Relaxed structures: ScOBr on HfSe2

In the stack, the two sheets are strained by up to about 3% to share a cell.

The stack (Br24Hf14O24Sc24Se28), relaxed in r2SCAN+rVV10:
114
Lattice="13.1308 0 0 3.554 12.9162 0 0 0 26.4069" pbc="T T F"
Se 2.177 0.009 6.994
Se 8.741 0.009 6.995
Se 5.499 1.854 6.993
Se 12.062 1.854 6.993
Se 2.254 3.7 6.992
Se 8.82 3.699 6.991
Se 5.576 5.546 6.992
Se 12.141 5.546 6.992
Se 2.332 7.391 6.993
Se 8.898 7.392 6.993
Se 5.653 9.237 6.995
Se 12.219 9.237 6.994
Se 8.974 11.081 6.995
Se 15.54 11.081 6.995
Hf -0.001 0 8.559
Hf 6.566 0.001 8.559
Hf 3.321 1.845 8.556
Hf 9.886 1.846 8.557
Hf 6.644 3.69 8.555
Hf 13.207 3.692 8.555
Hf 3.398 5.537 8.554
Hf 9.966 5.535 8.556
Hf 6.72 7.381 8.557
Hf 13.287 7.381 8.558
Hf 3.477 9.226 8.56
Hf 10.042 9.226 8.559
Hf 6.798 11.071 8.56
Hf 13.363 11.071 8.56
Se 1.141 1.839 10.111
Se 7.709 1.836 10.126
Se 4.466 3.683 10.103
Se 11.029 3.679 10.122
Se 7.792 5.526 10.106
Se 14.351 5.522 10.121
Se 4.542 7.366 10.123
Se 11.115 7.369 10.117
Se 7.864 9.212 10.127
Se 14.434 9.215 10.127
Se 4.622 11.061 10.131
Se 11.185 11.06 10.127
Se 7.942 12.908 10.13
Se 14.504 12.908 10.122
Br 6.875 0.169 13.59
Br 1.706 1.24 13.603
Br 9.658 2.322 13.588
Br 4.481 3.395 13.61
Br 12.441 4.477 13.59
Br 7.255 5.552 13.608
Br 2.091 6.633 13.592
Br 10.035 7.707 13.598
Br 4.87 8.786 13.593
Br 12.82 9.857 13.591
Br 7.648 10.935 13.592
Br 15.608 12.006 13.593
Sc 0.311 0.17 15.585
Sc 8.265 1.247 15.582
Sc 3.09 2.321 15.589
Sc 11.047 3.4 15.582
Sc 5.871 4.476 15.589
Sc 13.827 5.551 15.583
Sc 8.653 6.63 15.587
Sc 3.478 7.705 15.583
Sc 11.433 8.78 15.584
Sc 6.259 9.859 15.583
Sc 14.214 10.934 15.583
Sc 9.038 12.009 15.583
O 4.288 0.707 16.208
O 12.244 1.785 16.207
O 7.069 2.861 16.207
O 1.893 3.937 16.208
O 9.85 5.015 16.207
O 4.674 6.091 16.207
O 12.63 7.165 16.207
O 7.456 8.243 16.208
O 15.411 9.319 16.207
O 10.236 10.395 16.208
O 5.061 11.473 16.208
O 13.017 12.548 16.207
O 6.876 0.17 16.793
O 1.7 1.245 16.796
O 9.657 2.323 16.792
O 4.481 3.398 16.797
O 12.437 4.476 16.793
O 7.262 5.552 16.796
O 2.087 6.628 16.793
O 10.044 7.704 16.795
O 4.868 8.782 16.793
O 12.823 9.857 16.793
O 7.649 10.934 16.794
O 15.603 12.01 16.793
Sc 10.853 0.709 17.417
Sc 5.678 1.784 17.417
Sc 13.634 2.861 17.418
Sc 8.459 3.938 17.417
Sc 3.284 5.013 17.417
Sc 11.24 6.09 17.418
Sc 6.065 7.167 17.417
Sc 14.021 8.242 17.417
Sc 8.846 9.319 17.418
Sc 3.671 10.396 17.417
Sc 11.626 11.472 17.417
Sc 6.452 12.548 17.418
Br 4.288 0.708 19.405
Br 12.245 1.784 19.406
Br 7.069 2.861 19.406
Br 1.893 3.938 19.405
Br 9.849 5.014 19.405
Br 4.674 6.09 19.406
Br 12.63 7.167 19.405
Br 7.456 8.242 19.406
Br 15.411 9.319 19.406
Br 10.236 10.396 19.405
Br 5.061 11.472 19.405
Br 13.017 12.548 19.406
